Relaxed structures: P63/mmc Ti2AlC(0001) on C2/m CoGe(001)

8 cells of Ti2AlC(0001) on 3 of CoGe(001), with [11-20] along [1-10]; the film is strained by +1.5% and −2.0% in the plane and +0.2% along its normal. The learned potential PET-MAD placed the film on the substrate, for up to three pairs of terminations. DFT then relaxed up to 6 Å on each side of the interface, with the rest of the substrate held and the rest of the film rigid, and the same atoms of each slab alone.

The interface (16 Al, 16 C, 36 Co, 36 Ge and 32 Ti atoms), relaxed in r2SCAN+rVV10:
136
Lattice="1.852 5.7774 0 -9.26 5.7774 0 0 0 40.32" pbc="T T F"
Co 0 2.256 6.877
Co -5.556 8.033 6.877
Co -1.853 8.033 6.877
Ge -7.408 6.905 7.587
Ge -3.704 6.905 7.587
Ge 0 6.906 7.587
Co -5.557 5.398 7.777
Co -1.853 5.398 7.777
Co -7.409 11.175 7.777
Ge -3.707 3.993 8.35
Ge -0.003 3.993 8.35
Ge -5.559 9.771 8.35
Co -0.001 1.645 9.147
Co -5.557 7.422 9.147
Co -1.853 7.422 9.147
Ge -5.556 5.129 10.083
Ge -1.852 5.129 10.083
Ge -7.408 10.907 10.083
Ge -1.853 2.174 10.489
Ge -7.409 7.951 10.489
Ge -3.705 7.951 10.489
Co -3.702 3.626 10.763
Co 0.002 3.626 10.763
Co -5.554 9.403 10.763
Co -0.002 1.212 11.574
Co -5.558 6.99 11.574
Co -1.854 6.99 11.574
Co -5.556 4.579 12.417
Co -1.852 4.579 12.417
Co -7.408 10.357 12.417
Ge -7.408 6.005 12.63
Ge -3.704 6.005 12.63
Ge 0 6.005 12.63
Ge -3.704 3.079 13.11
Ge 0 3.079 13.11
Ge -5.556 8.856 13.11
Co 0 0.808 13.979
Co -5.556 6.586 13.979
Co -1.852 6.586 13.979
Ge -5.556 4.315 14.847
Ge -1.852 4.315 14.847
Ge -7.408 10.093 14.847
Ge -1.85 1.374 15.331
Ge -7.411 7.143 15.328
Ge -3.698 7.154 15.319
Co -3.703 2.817 15.534
Co 0.009 2.804 15.518
Co -5.561 8.6 15.513
Co -0.005 0.394 16.408
Co -5.551 6.194 16.371
Co -1.842 6.184 16.41
Co -5.565 3.833 17.228
Co -1.83 3.8 17.217
Co -7.407 9.584 17.282
Ge -3.697 5.191 17.392
Ge -0.009 5.239 17.495
Ge -7.395 5.257 17.485
Ge -0.005 2.295 17.804
Ge -5.491 8.101 17.79
Ge -1.886 8.07 17.826
Co -5.47 5.871 18.791
Co -1.949 5.73 18.879
Co -9.24 5.81 18.871
Ge -1.811 3.508 19.695
Ge -5.46 3.721 19.734
Ge -7.542 9.452 19.778
Ge -0.089 6.224 20.064
Ge -7.3 6.296 20.078
Ge -3.776 6.614 20.098
Co -1.803 7.925 20.139
Co -5.713 8.054 20.098
Co 0.029 2.046 20.16
Ti -5.389 5.748 21.999
Ti -6.539 10.788 22.047
Ti -3.29 3.566 22.081
Ti -0.234 4.277 22.064
Ti -2.251 6.439 22.12
Ti -7.453 7.928 22.11
Ti -4.387 8.56 22.066
Ti -1.158 1.463 22.187
C -6.679 4.519 23.181
C -3.666 5.257 23.236
C -1.576 3.123 23.27
C -0.619 5.964 23.328
C -8.738 6.69 23.29
C -5.736 7.401 23.259
C -2.703 8.128 23.281
C -7.823 9.599 23.256
Ti -2.873 1.897 24.428
Ti 0.142 2.625 24.427
Ti -4.983 4.069 24.362
Ti -1.964 4.787 24.406
Ti 1.071 5.494 24.423
Ti -7.044 6.202 24.382
Ti -4.043 6.931 24.391
Ti -6.111 9.108 24.38
Al -1.18 1.437 26.675
Al -3.263 3.604 26.675
Al -0.254 4.326 26.675
Al -5.347 5.77 26.675
Al -2.337 6.492 26.675
Al -7.43 7.937 26.675
Al -4.421 8.659 26.675
Al -6.504 10.825 26.675
Ti -2.88 1.907 28.926
Ti 0.13 2.629 28.926
Ti -4.963 4.074 28.926
Ti -1.954 4.796 28.926
Ti 1.056 5.518 28.926
Ti -7.047 6.24 28.926
Ti -4.037 6.962 28.926
Ti -6.121 9.129 28.926
C -1.569 3.107 30.075
C -6.662 4.552 30.075
C -3.652 5.274 30.075
C -0.643 5.996 30.075
C -8.745 6.718 30.075
C -5.736 7.44 30.075
C -2.726 8.163 30.075
C -7.819 9.607 30.075
Ti -1.182 1.417 31.237
Ti -3.266 3.583 31.237
Ti -0.256 4.305 31.237
Ti -5.349 5.75 31.237
Ti -2.34 6.472 31.237
Ti -7.433 7.916 31.237
Ti -4.423 8.638 31.237
Ti -6.507 10.805 31.237
Al -2.888 1.878 33.474
Al 0.121 2.6 33.474
Al -4.972 4.044 33.474
Al -1.962 4.766 33.474
Al 1.047 5.489 33.474
Al -7.055 6.211 33.474
Al -4.046 6.933 33.474
Al -6.129 9.1 33.474

The strained slab of P63/mmc Ti2AlC(0001) alone (16 Al, 16 C and 32 Ti atoms), relaxed in r2SCAN+rVV10:
64
Lattice="1.852 5.7774 0 -9.26 5.7774 0 0 0 25.6" pbc="T T F"
Ti -1.164 1.353 7.12
Ti -3.247 3.52 7.12
Ti -0.237 4.242 7.12
Ti -5.33 5.686 7.12
Ti -2.321 6.409 7.12
Ti -7.414 7.853 7.12
Ti -4.404 8.575 7.12
Ti -6.488 10.742 7.12
C -1.55 3.044 8.243
C -6.643 4.488 8.243
C -3.633 5.211 8.243
C -0.624 5.933 8.243
C -8.726 6.655 8.243
C -5.716 7.377 8.243
C -2.707 8.099 8.243
C -7.8 9.544 8.243
Ti -2.863 1.845 9.417
Ti 0.146 2.567 9.417
Ti -4.947 4.011 9.417
Ti -1.937 4.734 9.417
Ti 1.073 5.456 9.417
Ti -7.03 6.178 9.417
Ti -4.021 6.9 9.417
Ti -6.104 9.067 9.417
Al -1.164 1.396 11.684
Al -3.248 3.563 11.684
Al -0.238 4.285 11.684
Al -5.331 5.729 11.684
Al -2.322 6.451 11.684
Al -7.415 7.896 11.684
Al -4.405 8.618 11.684
Al -6.489 10.784 11.684
Ti -2.864 1.866 13.935
Ti 0.145 2.588 13.935
Ti -4.948 4.033 13.935
Ti -1.938 4.755 13.935
Ti 1.071 5.477 13.935
Ti -7.031 6.199 13.935
Ti -4.022 6.921 13.935
Ti -6.105 9.088 13.935
C -1.554 3.066 15.084
C -6.647 4.511 15.084
C -3.637 5.233 15.084
C -0.627 5.955 15.084
C -8.73 6.677 15.084
C -5.721 7.399 15.084
C -2.711 8.122 15.084
C -7.804 9.566 15.084
Ti -1.167 1.376 16.246
Ti -3.25 3.542 16.246
Ti -0.241 4.264 16.246
Ti -5.334 5.709 16.246
Ti -2.324 6.431 16.246
Ti -7.417 7.875 16.246
Ti -4.408 8.597 16.246
Ti -6.491 10.764 16.246
Al -2.873 1.837 18.483
Al 0.137 2.559 18.483
Al -4.956 4.003 18.483
Al -1.947 4.725 18.483
Al 1.063 5.448 18.483
Al -7.04 6.17 18.483
Al -4.03 6.892 18.483
Al -6.114 9.058 18.483

The interface (16 Al, 16 C, 36 Co, 36 Ge and 32 Ti atoms), relaxed in r2SCAN+rVV10:
136
Lattice="1.852 5.7774 0 -9.26 5.7774 0 0 0 40.32" pbc="T T F"
Co -0.002 2.193 6.867
Co -5.558 7.97 6.867
Co -1.854 7.97 6.867
Ge -0.001 0.071 7.708
Ge -5.557 5.848 7.708
Ge -1.853 5.848 7.708
Ge -1.854 3.096 7.874
Ge -7.41 8.873 7.874
Ge -3.706 8.873 7.874
Co -3.703 4.479 8.455
Co 0.001 4.479 8.455
Co -5.555 10.257 8.455
Co -0.004 2.07 9.164
Co -5.56 7.847 9.164
Co -1.856 7.847 9.164
Co -5.556 5.414 10.077
Co -1.852 5.414 10.077
Co -7.408 11.191 10.077
Ge -7.409 6.869 10.197
Ge -3.705 6.869 10.197
Ge -0.001 6.869 10.197
Ge -3.707 3.898 10.735
Ge -0.003 3.898 10.735
Ge -5.559 9.675 10.735
Co 0 1.634 11.59
Co -5.556 7.412 11.59
Co -1.852 7.412 11.59
Ge -5.556 5.124 12.466
Ge -1.852 5.124 12.466
Ge -7.408 10.901 12.466
Ge -1.852 2.197 12.946
Ge -7.408 7.974 12.946
Ge -3.704 7.974 12.946
Co -3.704 3.623 13.159
Co 0 3.623 13.159
Co -5.556 9.4 13.159
Co 0 1.212 13.994
Co -5.556 6.99 13.994
Co -1.852 6.99 13.994
Co -5.556 4.579 14.829
Co -1.852 4.579 14.829
Co -7.408 10.357 14.829
Ge -7.408 6.005 15.041
Ge -3.704 6.005 15.041
Ge 0 6.005 15.041
Ge -3.69 3.081 15.496
Ge -0.016 3.09 15.49
Ge -5.556 8.867 15.513
Co -0.009 0.781 16.407
Co -1.863 6.549 16.424
Co -5.548 6.57 16.393
Ge -5.525 4.304 17.288
Ge -1.86 4.347 17.345
Ge -7.436 10.119 17.309
Ge -1.847 1.319 17.735
Ge -7.406 7.168 17.68
Co -0.028 2.826 17.844
Ge -3.732 7.156 17.757
Co -3.684 2.819 17.85
Co -5.561 8.608 17.913
Co -5.626 6.151 18.816
Co 0.094 0.469 18.881
Co -1.916 6.272 18.904
Co -7.517 9.691 19.693
Co -5.48 3.779 19.753
Co -1.84 4.009 19.829
Ge -7.343 5.14 20.004
Ge 0.066 5.605 20.025
Ge -3.545 2.431 20.111
Ge -0.07 2.492 20.104
Ge -3.793 5.469 20.06
Ge -5.826 8.047 20.121
Ti -5.698 6.114 22
Ti -1.609 1.799 22.14
Ti -2.712 6.844 22.105
Ti -7.759 8.322 22.135
Ti -4.777 9.095 22.148
Ti -6.976 11.214 22.078
Ti -3.641 3.963 22.185
Ti -0.667 4.617 22.18
C -7.422 6.612 23.226
C -4.409 7.346 23.237
C -3.272 2.271 23.332
C -0.242 2.975 23.319
C -5.336 4.474 23.311
C -2.337 5.171 23.308
C 0.653 5.886 23.32
C -6.497 9.533 23.275
Ti 0.142 1.293 24.426
Ti 1.066 4.199 24.439
Ti -7.045 4.957 24.42
Ti -4.034 5.671 24.434
Ti -6.103 7.803 24.399
Ti -3.116 8.534 24.437
Ti -1.953 3.466 24.46
Ti -1.033 6.359 24.45
Al -1.564 1.764 26.705
Al -3.647 3.931 26.705
Al -0.637 4.653 26.705
Al -5.73 6.098 26.705
Al -2.721 6.82 26.705
Al -7.814 8.264 26.705
Al -4.804 8.986 26.705
Al -6.888 11.153 26.705
Ti 0.137 1.294 28.956
Ti -1.947 3.461 28.956
Ti 1.063 4.183 28.956
Ti -7.04 4.905 28.956
Ti -4.03 5.627 28.956
Ti -1.021 6.35 28.956
Ti -6.114 7.794 28.956
Ti -3.104 8.516 28.956
C -3.258 2.261 30.105
C -0.248 2.983 30.105
C -5.341 4.427 30.105
C -2.332 5.15 30.105
C 0.678 5.872 30.105
C -7.425 6.594 30.105
C -4.415 7.316 30.105
C -6.499 9.483 30.105
Ti -1.561 1.785 31.267
Ti -3.645 3.952 31.267
Ti -0.635 4.674 31.267
Ti -5.728 6.118 31.267
Ti -2.719 6.84 31.267
Ti -7.812 8.284 31.267
Ti -4.802 9.007 31.267
Ti -6.886 11.173 31.267
Al 0.145 1.324 33.504
Al -1.939 3.49 33.504
Al 1.071 4.213 33.504
Al -7.032 4.935 33.504
Al -4.022 5.657 33.504
Al -1.012 6.379 33.504
Al -6.106 7.824 33.504
Al -3.096 8.546 33.504

The interface (16 Al, 16 C, 36 Co, 36 Ge and 32 Ti atoms), relaxed in r2SCAN+rVV10:
136
Lattice="1.852 5.7774 0 -9.26 5.7774 0 0 0 40.32" pbc="T T F"
Ge -0.003 0.101 7.008
Ge -5.559 5.878 7.008
Ge -1.855 5.878 7.008
Ge -1.854 3.228 7.574
Ge -7.41 9.005 7.574
Ge -3.706 9.005 7.574
Co -3.706 4.593 7.758
Co -0.002 4.593 7.758
Co -5.558 10.37 7.758
Co -0.003 2.03 8.299
Co -5.559 7.808 8.299
Co -1.855 7.808 8.299
Co -5.558 5.393 9.365
Co -1.854 5.393 9.365
Ge -7.41 6.825 9.411
Ge -3.706 6.825 9.411
Ge -0.002 6.825 9.411
Co -7.41 11.17 9.365
Ge -3.708 3.908 10.011
Ge -0.004 3.908 10.011
Ge -5.56 9.686 10.011
Co -0.001 1.654 10.797
Co -5.557 7.431 10.797
Co -1.853 7.431 10.797
Ge -5.557 5.138 11.735
Ge -1.853 5.138 11.735
Ge -7.409 10.916 11.735
Ge -1.852 2.197 12.181
Ge -7.408 7.974 12.181
Ge -3.704 7.974 12.181
Co -3.704 3.623 12.394
Co 0 3.623 12.394
Co -5.556 9.4 12.394
Co 0 1.212 13.229
Co -5.556 6.99 13.229
Co -1.852 6.99 13.229
Co -5.556 4.579 14.064
Co -1.852 4.579 14.064
Co -7.408 10.357 14.064
Ge -7.408 6.005 14.277
Ge -3.704 6.005 14.277
Ge 0 6.005 14.277
Ge -3.704 3.079 14.757
Ge 0 3.079 14.757
Ge -5.556 8.856 14.757
Co -0.004 0.804 15.618
Co -5.552 6.604 15.611
Co -1.843 6.581 15.627
Ge -5.515 4.311 16.489
Ge -1.852 4.317 16.514
Ge -7.436 10.079 16.493
Ge -1.868 1.377 17.02
Ge -7.384 7.159 17.006
Ge -3.694 7.179 16.978
Co 0.008 2.807 17.148
Co -3.702 2.8 17.212
Co -5.555 8.624 17.204
Co -0.002 0.389 17.992
Co -5.483 6.159 17.991
Co -1.9 6.156 18.049
Co -1.866 3.713 18.84
Co -5.515 3.776 18.861
Ge -7.441 5.031 18.939
Co -7.442 9.528 18.888
Ge 0.039 5.227 19.158
Ge -3.773 5.181 19.397
Ge 0.036 2.367 19.478
Ge -3.73 2.336 19.649
Ge -5.443 8.076 19.554
Co -1.818 5.734 20.344
Co -5.851 5.886 20.305
Co -9.148 5.971 20.352
Ti -3.65 9.161 21.825
Ti -2.491 4.05 21.93
Ti 0.46 4.762 21.905
Ti -6.714 8.299 21.893
Ti -0.454 1.838 22.019
Ti -7.558 5.471 21.97
Ti -4.514 6.212 21.984
Ti -1.592 6.989 22.085
C -5.371 9.531 23.039
C 0.889 3.053 23.069
C -4.198 4.518 23.102
C -3.285 7.465 23.141
C -0.047 0.168 23.152
C -2.098 2.37 23.161
C -1.198 5.246 23.176
C -6.278 6.692 23.163
Ti -4.978 7.894 24.25
Ti -7.059 10.025 24.236
Ti -3.823 2.866 24.289
Ti -0.791 3.557 24.276
Ti -5.903 4.976 24.261
Ti -2.896 5.719 24.301
Ti 0.12 6.42 24.301
Ti -7.987 7.145 24.273
Al -0.422 1.834 26.544
Al -2.505 4.001 26.544
Al 0.504 4.723 26.544
Al -7.598 5.445 26.544
Al -4.589 6.167 26.544
Al -1.579 6.889 26.544
Al -6.672 8.334 26.544
Al -3.662 9.056 26.544
Ti -3.815 2.808 28.795
Ti -0.805 3.531 28.795
Ti -5.898 4.975 28.795
Ti -2.889 5.697 28.795
Ti 0.121 6.419 28.795
Ti -7.982 7.141 28.795
Ti -4.972 7.864 28.795
Ti -7.056 10.03 28.795
C -0.032 0.164 29.944
C -2.116 2.33 29.944
C 0.894 3.053 29.944
C -4.199 4.497 29.944
C -1.19 5.219 29.944
C -6.283 6.664 29.944
C -3.274 7.386 29.944
C -5.357 9.552 29.944
Ti -0.419 1.855 31.106
Ti -2.503 4.021 31.106
Ti 0.507 4.743 31.106
Ti -7.596 5.466 31.106
Ti -4.586 6.188 31.106
Ti -1.577 6.91 31.106
Ti -6.67 8.354 31.106
Ti -3.66 9.076 31.106
Al -3.806 2.838 33.343
Al -0.797 3.56 33.343
Al -5.889 5.005 33.343
Al -2.88 5.727 33.343
Al 0.129 6.449 33.343
Al -7.973 7.171 33.343
Al -4.964 7.893 33.343
Al -7.047 10.06 33.343
